Relaxed structures from a DFT study of H on O's site in a stack of amorphous Al2O3 between TiN(001) electrodes

They can include metastable forms and reference structures, such as a clean host or a free molecule. Learned potentials proposed many of the starting structures, and made any amorphous part.

A periodic cell (Al68HN65O101Ti65), relaxed in r2SCAN:
300
Lattice="10.79 0 0 0 10.79 0 0.0712 -0.8978 25.9764" pbc="T T T"
N 6.675 0.23 0.04
N 8.293 2.722 0.024
Ti 10.274 3.117 0.022
Ti 1.206 5.703 0.037
N 0.832 7.708 0.014
N 9.12 9.354 0.031
Ti 8.695 0.626 0.069
Ti 2.069 1.444 0.089
Ti 5.498 6.506 0.067
N 7.477 6.915 0.078
Ti 9.508 7.325 0.053
Ti 2.894 8.164 0.097
Ti 7.12 8.986 0.131
Ti 0.348 9.706 0.12
Ti 4.638 10.635 0.095
Ti 1.655 3.563 2.043
N 3.736 3.981 2.046
Ti 3.329 6.05 2.013
Ti 6.647 0.257 2.144
N 8.723 0.657 2.145
Ti 10.791 1.085 2.106
N 2.072 1.49 2.104
Ti 4.143 1.912 2.06
N 6.225 2.323 2.082
Ti 8.304 2.735 2.13
N 10.371 3.149 2.08
Ti 5.814 4.399 2.095
N 7.881 4.805 2.107
Ti 9.949 5.21 2.085
N 1.246 5.635 2.07
N 5.402 6.471 2.114
Ti 7.466 6.876 2.15
N 9.548 7.292 2.138
Ti 0.845 7.702 2.121
N 2.906 8.127 2.122
Ti 4.981 8.55 2.091
N 7.058 8.962 2.13
Ti 2.491 10.202 2.084
N 4.568 10.627 2.114
Ti 9.139 9.361 2.167
N 0.422 9.783 2.151
N 6.641 0.249 4.241
Ti 8.724 0.665 4.249
N 10.786 1.077 4.22
Ti 2.07 1.49 4.186
N 4.149 1.912 4.199
Ti 6.226 2.328 4.226
N 8.3 2.736 4.22
Ti 10.371 3.154 4.196
N 1.657 3.566 4.191
Ti 3.731 3.984 4.193
N 5.805 4.397 4.206
Ti 7.878 4.808 4.231
N 9.959 5.222 4.199
Ti 1.255 5.643 4.206
N 3.317 6.052 4.197
Ti 5.377 6.465 4.206
N 7.471 6.886 4.246
Ti 2.906 8.125 4.207
N 4.981 8.545 4.197
Ti 0.419 9.784 4.237
N 2.489 10.205 4.205
Ti 4.552 10.628 4.205
Ti 9.552 7.291 4.258
N 0.827 7.709 4.251
Ti 7.055 8.962 4.256
N 9.128 9.374 4.274
N 4.551 -0.166 6.295
Ti 6.641 0.239 6.34
Ti 10.784 1.076 6.344
N 2.066 1.49 6.291
Ti 4.135 1.926 6.325
N 6.22 2.324 6.302
Ti 8.297 2.733 6.328
N 10.373 3.157 6.337
Ti 1.662 3.58 6.332
N 3.724 3.981 6.281
Ti 5.777 4.393 6.318
N 7.882 4.817 6.318
Ti 9.985 5.238 6.309
N 1.245 5.64 6.318
N 5.388 6.472 6.316
N 2.901 8.123 6.32
Ti 4.973 8.542 6.312
N 7.048 8.965 6.327
N 0.408 9.783 6.342
Ti 2.472 10.203 6.331
N 8.713 0.666 6.354
Ti 3.315 6.033 6.373
Ti 7.467 6.911 6.356
N 9.543 7.299 6.357
Ti 0.823 7.698 6.376
Ti 9.126 9.379 6.38
Ti 4.468 -0.224 8.31
Ti 1.986 1.412 8.323
Ti 6.287 2.399 8.317
Ti 3.787 3.976 8.315
Ti 7.894 4.781 8.332
Ti 6.966 8.956 8.338
Ti 8.785 0.723 8.392
Ti 10.276 3.189 8.416
N 9.946 5.253 8.403
Ti 1.201 5.656 8.353
Ti 5.399 6.477 8.355
Ti 9.547 7.246 8.372
Ti 2.963 8.191 8.375
N 4.974 8.554 8.433
Ti 0.454 9.789 8.371
N 6.62 0.256 8.507
N 10.777 1.071 8.513
N 4.133 1.906 8.496
N 8.294 2.748 8.502
N 1.637 3.575 8.503
N 5.819 4.395 8.491
N 2.465 10.203 8.486
N 3.351 6.042 8.601
N 7.459 6.915 8.612
N 9.118 9.372 8.63
N 0.817 7.69 8.69
Al 6.536 0.218 10.359
O 2.178 1.581 10.45
Al 4.104 1.928 10.404
Al 1.585 3.428 10.416
O 4.674 -0.032 10.52
H 8.472 0.396 10.455
O 6.037 2.233 10.484
O 10.562 3.587 10.494
O 3.482 3.893 10.472
Al 3.544 5.856 10.498
Al 7.358 6.842 10.518
O 7.877 5.048 10.589
O 5.441 6.459 10.632
Al 1.106 7.798 10.648
O 2.893 8.153 10.558
O 7.132 9.13 10.573
Al 9.131 9.316 10.592
O 0.268 9.504 10.642
O 1.562 5.887 10.758
O 9.234 7.445 10.85
Al 6.725 3.761 11.126
Al 1.156 0.214 11.184
Al 9.338 4.357 11.438
Al 3.777 9.431 11.377
O 8.208 3.016 11.931
O 10.672 1.01 12.021
O 6.744 0.242 12.222
O 4.24 1.925 12.227
O 1.551 3.402 12.223
O 2.459 10.309 12.233
O 3.569 6.048 12.317
O 7.198 7.166 12.406
Al 6.879 9.047 12.411
O 5.916 4.618 12.499
Al 5.351 6.469 12.5
O 5.062 8.767 12.478
Al 1.813 5.919 12.558
O 8.742 9.217 12.574
O 0.914 7.535 12.651
Al 7.962 1.526 12.764
O 9.731 5.457 12.836
Al 9.122 7.261 12.765
Al 2.983 2.788 12.996
Al 5.371 0.957 13.126
Al 0.461 2.186 13.076
O 6.489 2.163 13.796
O 1.965 1.616 13.875
O 8.836 0.69 14.006
Al 5.702 3.716 13.967
O 1.499 5.019 14.015
Al 2.612 -0.137 14.089
O 4.456 -0.043 14.152
O 10.076 2.933 14.193
O 3.929 3.58 14.265
O 5.165 7.02 14.274
Al 1.253 8.288 14.263
O 2.922 8.797 14.349
Al 4.716 8.829 14.383
Al 8.679 9.684 14.389
Al 10.613 4.648 14.467
O 6.828 9.47 14.491
O 9.294 7.946 14.596
O 0.704 9.965 14.71
O 6.267 4.711 15.317
Al 9.171 1.672 15.436
Al 2.645 4.039 15.476
O 9.419 5.422 15.542
O 0.871 7.137 15.541
Al 4.947 5.945 15.6
O 3.23 5.629 15.925
O 2.668 0.447 15.968
O 0.943 3.949 16.036
Al 9.954 7.096 16.138
O 8.441 -0.139 16.217
Al 0.969 0.061 16.195
Al 7.933 4.699 16.16
Al 6.465 10.081 16.241
O 8.088 2.864 16.297
O 4.919 9.079 16.262
O 10.625 1.435 16.454
O 5.819 1.029 16.582
Al 4.015 1.29 16.743
O 3.476 3.016 16.856
Al 1.83 6.216 16.919
O 5.194 6.535 17.209
Al 0.418 2.907 17.322
O 9.875 8.564 17.265
Al 6.801 2.249 17.461
O 7.745 5.718 17.517
Al 4.216 8.012 17.521
O 2.463 7.789 17.61
O 0.208 6.513 17.762
Al 8.789 9.838 17.811
O 1.085 10.161 17.829
O 7.051 9.414 17.85
O 5.994 3.668 18.11
Al 0.757 8.36 18.124
Al 6.202 5.46 18.213
O 1.942 4.918 18.267
O 3.856 0.701 18.382
O 1.571 2.187 18.439
O 10.084 3.767 18.387
Al 2.887 3.468 18.597
Al 2.109 0.523 18.691
O 7.912 1.49 18.715
Al 0.233 5.264 19.111
O 4.774 8.097 19.186
Al 8.937 2.834 19.369
Al 6.314 8.886 19.378
O 9.284 9.947 19.538
O 5.478 5.517 19.814
O 0.488 8.3 19.88
O 5.741 1.911 20.047
O 9.644 6.164 20.024
O 3.765 3.325 20.106
O 7.757 3.888 20.114
O 5.776 -0.476 20.189
Al 4.341 0.727 20.219
Al 6.999 0.789 20.216
Al 5.705 3.69 20.165
O 7.554 7.982 20.181
O 2.516 0.218 20.289
Al 9.449 8.002 20.257
O 10.02 1.941 20.442
Al 4.51 6.848 20.519
O 0.91 4.459 20.62
O 2.788 6.739 20.659
Al 9.663 0.24 20.95
Al 8.647 5.116 21.049
Al 1.729 8.027 21.155
Al 0.198 3.046 21.545
O 7.991 0.368 21.587
O 5.365 7.575 21.874
O 0.189 0.029 22.024
Al 2.037 0.373 21.981
O 4.018 1.114 21.984
O 1.756 2.31 22.036
Al 3.779 3.096 22.039
O 5.576 3.701 21.984
Al 1.624 5.387 21.981
Al 7.28 7.69 21.983
O 9.172 8.192 22.008
O 9.644 4.09 22.066
O 7.483 5.909 22.06
O 2.388 9.316 22.103
O 0.833 6.94 22.238
O 3.229 4.84 22.446
Al 6.604 4.678 23.073
Al 10.357 7.67 23.237
Al 7.409 -0.204 23.3
O 6.844 8.823 23.343
O 0.944 4.396 23.528
Al 5.072 8.154 23.617
Al 4.431 0.886 23.794
O 6.217 0.978 23.826
O 3.573 2.652 23.845
Al 9.776 4.493 23.849
Al 10.734 0.13 23.887
O 2.002 0.367 23.857
O 10.687 2.022 23.893
Al 1.638 2.632 23.916
Al 3.731 5.64 23.921
O 5.483 5.723 23.935
O 3.307 7.402 23.854
Al 2.47 9.2 23.909
O 4.303 9.782 23.903
O 8.978 -0.224 24.012
O 7.967 4.048 23.988
O 9.655 6.291 24.002
O 0.517 8.988 24
N 3.38 5.174 25.71
N 4.235 0.982 25.832
N 10.021 4.3 25.824
N 5.136 7.718 25.797
N 0.072 0.155 25.925
N 1.727 2.66 25.854
N 5.883 3.498 25.925
N 2.541 9.281 25.895
Ti 6.375 1.417 25.962
Ti 3.899 3.068 25.958
Ti 7.884 3.883 25.971

A periodic cell (Al68N65O102Ti65), relaxed in r2SCAN:
300
Lattice="10.79 0 0 0 10.79 0 0.0712 -0.8978 25.9764" pbc="T T T"
N 6.668 0.216 0.042
N 8.284 2.704 0.028
Ti 10.263 3.086 0.035
N 0.826 7.686 0.026
N 9.115 9.337 0.038
Ti 8.692 0.606 0.07
Ti 2.06 1.421 0.1
Ti 5.484 6.484 0.056
N 7.468 6.901 0.068
Ti 9.503 7.312 0.051
Ti 2.88 8.146 0.097
Ti 7.116 8.973 0.123
Ti 0.344 9.689 0.121
Ti 4.632 10.623 0.095
N 3.733 3.962 2.044
Ti 3.319 6.032 2.016
Ti 6.646 0.24 2.143
N 8.72 0.637 2.143
Ti 10.787 1.064 2.11
N 2.07 1.47 2.111
Ti 4.143 1.891 2.065
N 6.223 2.304 2.082
Ti 8.299 2.717 2.13
N 10.368 3.128 2.095
Ti 1.648 3.547 2.064
Ti 5.813 4.38 2.096
N 7.878 4.786 2.104
Ti 9.945 5.189 2.091
N 1.241 5.613 2.065
N 5.397 6.453 2.103
Ti 7.463 6.856 2.143
N 9.543 7.271 2.137
Ti 0.842 7.672 2.128
N 2.903 8.107 2.118
Ti 4.981 8.534 2.09
N 7.055 8.943 2.121
N 0.419 9.76 2.149
Ti 2.489 10.178 2.087
N 4.566 10.608 2.111
Ti 9.136 9.342 2.17
N 6.643 0.227 4.236
Ti 8.726 0.644 4.248
N 10.79 1.055 4.224
Ti 2.073 1.467 4.194
N 4.153 1.892 4.199
Ti 6.231 2.308 4.221
N 8.302 2.715 4.223
Ti 10.372 3.133 4.207
N 1.663 3.548 4.196
Ti 3.738 3.963 4.185
N 5.809 4.377 4.195
Ti 7.88 4.787 4.233
N 9.962 5.202 4.204
Ti 1.257 5.623 4.215
N 3.319 6.033 4.192
Ti 5.382 6.445 4.195
N 7.473 6.864 4.237
N 0.829 7.688 4.243
Ti 2.908 8.108 4.2
N 4.983 8.526 4.19
Ti 7.058 8.939 4.249
Ti 0.423 9.765 4.234
N 2.492 10.186 4.204
Ti 4.555 10.61 4.196
Ti 9.552 7.266 4.258
N 9.131 9.352 4.265
N 4.561 -0.184 6.3
Ti 6.635 0.206 6.331
N 8.716 0.638 6.319
N 2.078 1.474 6.295
Ti 4.148 1.902 6.32
N 6.228 2.302 6.298
Ti 8.305 2.708 6.342
N 10.386 3.137 6.308
Ti 1.68 3.565 6.317
N 3.738 3.962 6.294
Ti 5.789 4.375 6.289
N 7.892 4.794 6.322
Ti 9.995 5.219 6.318
N 1.257 5.626 6.322
N 5.394 6.452 6.297
Ti 7.474 6.883 6.348
N 2.906 8.109 6.307
Ti 4.98 8.524 6.298
N 7.056 8.938 6.323
N 0.418 9.764 6.337
Ti 2.491 10.19 6.326
Ti 10.793 1.055 6.354
Ti 3.32 6.02 6.355
N 9.553 7.277 6.357
Ti 0.835 7.684 6.359
Ti 9.135 9.35 6.357
Ti 4.495 -0.238 8.338
Ti 8.775 0.654 8.332
Ti 2.016 1.395 8.323
Ti 6.292 2.377 8.315
Ti 10.317 3.192 8.333
Ti 7.89 4.752 8.343
Ti 5.406 6.436 8.323
Ti 6.974 8.935 8.343
Ti 3.834 3.968 8.357
N 5.834 4.378 8.426
N 9.971 5.223 8.444
Ti 1.234 5.657 8.362
Ti 9.569 7.221 8.376
Ti 2.947 8.192 8.356
N 4.985 8.529 8.413
Ti 0.472 9.769 8.372
N 6.633 0.226 8.527
N 4.162 1.876 8.474
N 1.64 3.565 8.491
N 2.481 10.193 8.487
N 10.779 1.064 8.56
N 8.325 2.708 8.551
N 3.364 6.045 8.573
N 7.472 6.867 8.579
N 0.833 7.688 8.627
N 9.15 9.333 8.565
O 3.596 3.758 10.342
O 4.658 -0.064 10.447
Al 6.605 0.388 10.432
Al 4.14 1.934 10.449
Al 1.723 3.444 10.393
O 8.529 0.396 10.457
O 2.203 1.589 10.467
O 6.077 2.224 10.511
O 10.537 3.379 10.501
Al 3.489 6.229 10.492
Al 7.208 6.847 10.482
O 2.903 8.061 10.536
O 7.253 8.811 10.47
O 7.836 5.062 10.595
O 5.398 6.481 10.613
Al 9.167 9.346 10.566
O 0.33 9.563 10.595
O 1.536 5.856 10.654
Al 0.891 7.707 10.712
Al 9.48 1.857 10.83
O 9.69 7.46 10.824
Al 1.297 0.187 11.155
Al 6.823 3.665 11.315
Al 9.371 4.454 11.38
Al 3.841 9.366 11.36
O 10.711 1.083 11.846
O 8.411 2.956 11.751
O 1.789 3.731 12.131
O 6.584 -0.018 12.169
O 2.506 10.218 12.208
O 4.221 1.858 12.28
O 3.549 6.026 12.293
O 7.307 7.101 12.346
Al 6.885 8.988 12.26
O 5.095 8.573 12.421
Al 1.814 5.583 12.498
Al 5.334 6.428 12.53
O 8.77 9.167 12.456
O 5.932 4.572 12.579
O 0.938 7.417 12.633
Al 9.259 7.224 12.694
O 9.799 5.418 12.789
Al 2.849 2.667 13.002
Al 5.512 0.935 13.17
Al 10.758 1.438 13.54
O 1.758 1.462 13.736
O 6.397 2.14 14.015
Al 5.591 3.634 14.047
Al 2.682 -0.235 14.089
O 4.507 -0.14 14.094
O 1.448 5.006 14.122
O 9.429 0.423 14.219
Al 1.374 8.18 14.198
Al 8.715 9.594 14.2
O 9.96 2.834 14.293
O 3.786 3.492 14.288
O 5.245 6.986 14.297
O 3.029 8.691 14.32
Al 4.807 8.798 14.38
Al 10.591 4.501 14.511
O 9.367 7.921 14.493
O 6.94 9.489 14.579
O 0.91 9.907 14.666
O 6.189 4.675 15.382
Al 9.013 1.601 15.522
Al 2.563 4.089 15.464
O 9.406 5.426 15.508
Al 4.935 5.946 15.633
O 0.903 7.178 15.555
O 2.691 0.531 15.92
O 3.212 5.661 15.923
O 0.887 3.865 16.066
Al 7.904 4.712 16.139
Al 9.967 7.128 16.062
Al 1.003 0.048 16.162
O 4.947 9.092 16.266
Al 6.468 10.161 16.269
O 8.217 0.183 16.43
O 8.071 2.914 16.39
O 10.593 1.363 16.497
O 5.74 1.068 16.659
Al 3.98 1.381 16.777
O 3.436 3.093 16.911
Al 1.835 6.294 16.911
O 9.872 8.701 17.139
O 5.16 6.543 17.247
Al 0.338 2.844 17.335
Al 6.782 2.257 17.484
O 7.727 5.725 17.509
Al 4.224 8.052 17.516
O 2.463 7.838 17.632
O 0.146 6.599 17.726
O 1.13 -0.6 17.81
Al 8.764 9.934 17.801
O 7.063 9.388 17.854
Al 0.728 8.422 18.066
O 5.986 3.67 18.207
O 1.896 5.012 18.243
Al 6.194 5.466 18.218
O 3.806 0.758 18.414
O 10.04 3.785 18.393
O 1.52 2.239 18.493
Al 2.825 3.543 18.597
Al 2.071 0.578 18.708
O 7.844 1.54 18.82
Al 0.153 5.308 19.014
O 4.779 8.155 19.191
Al 8.887 2.875 19.392
Al 6.331 8.934 19.376
O 9.287 9.971 19.537
O 5.489 5.561 19.835
O 0.475 8.341 19.837
O 9.629 6.192 20.02
O 3.704 3.422 20.124
O 5.758 -0.446 20.206
Al 4.3 0.725 20.228
O 5.659 1.943 20.15
Al 5.659 3.725 20.176
O 7.765 3.918 20.216
O 7.543 8.021 20.218
O 2.458 0.232 20.305
Al 6.947 0.851 20.285
Al 9.432 8.039 20.251
O 10.019 1.981 20.433
O 0.942 4.518 20.516
Al 4.567 6.917 20.497
O 2.816 6.822 20.615
Al 9.651 0.279 20.946
Al 8.684 5.146 21.108
Al 1.709 8.143 21.102
Al 0.248 3.116 21.423
O 7.985 0.384 21.611
Al 1.848 5.595 21.582
O 5.362 7.589 21.899
O 0.174 0.047 22.033
Al 2.022 0.407 22.004
O 3.95 1.117 22.005
O 5.53 3.739 22.008
Al 7.291 7.705 22.005
O 9.195 8.182 22.015
O 1.717 2.37 22.071
Al 3.742 3.112 22.05
O 9.772 4.152 22.093
O 7.498 5.931 22.108
O 2.399 9.348 22.11
O 0.876 6.954 22.152
O 3.152 4.847 22.438
Al 6.597 4.686 23.084
Al 10.403 7.629 23.205
Al 7.402 -0.208 23.311
O 6.847 8.816 23.375
Al 5.066 8.131 23.644
Al 4.409 0.882 23.803
O 6.198 0.97 23.826
Al 10.723 0.118 23.895
O 1.986 0.366 23.876
O 3.55 2.666 23.865
O 0.96 4.371 23.881
Al 9.843 4.474 23.89
Al 3.665 5.621 23.925
O 5.434 5.709 23.936
O 3.285 7.395 23.861
Al 2.466 9.19 23.912
O 4.296 9.77 23.915
O 8.971 -0.239 24.027
O 10.67 1.989 23.975
Al 1.602 2.648 23.966
O 7.99 4.043 23.974
O 9.697 6.278 24.013
O 0.527 8.959 23.995
N 3.371 5.157 25.727
N 4.226 0.967 25.837
N 5.129 7.705 25.795
N 10.855 0.122 25.944
N 1.728 2.612 25.915
N 5.876 3.482 25.92
N 9.982 4.281 25.89
N 2.536 9.262 25.902
Ti 6.368 1.402 25.962
Ti 3.888 3.051 25.963
Ti 7.88 3.867 25.956
Ti 1.257 4.778 25.957
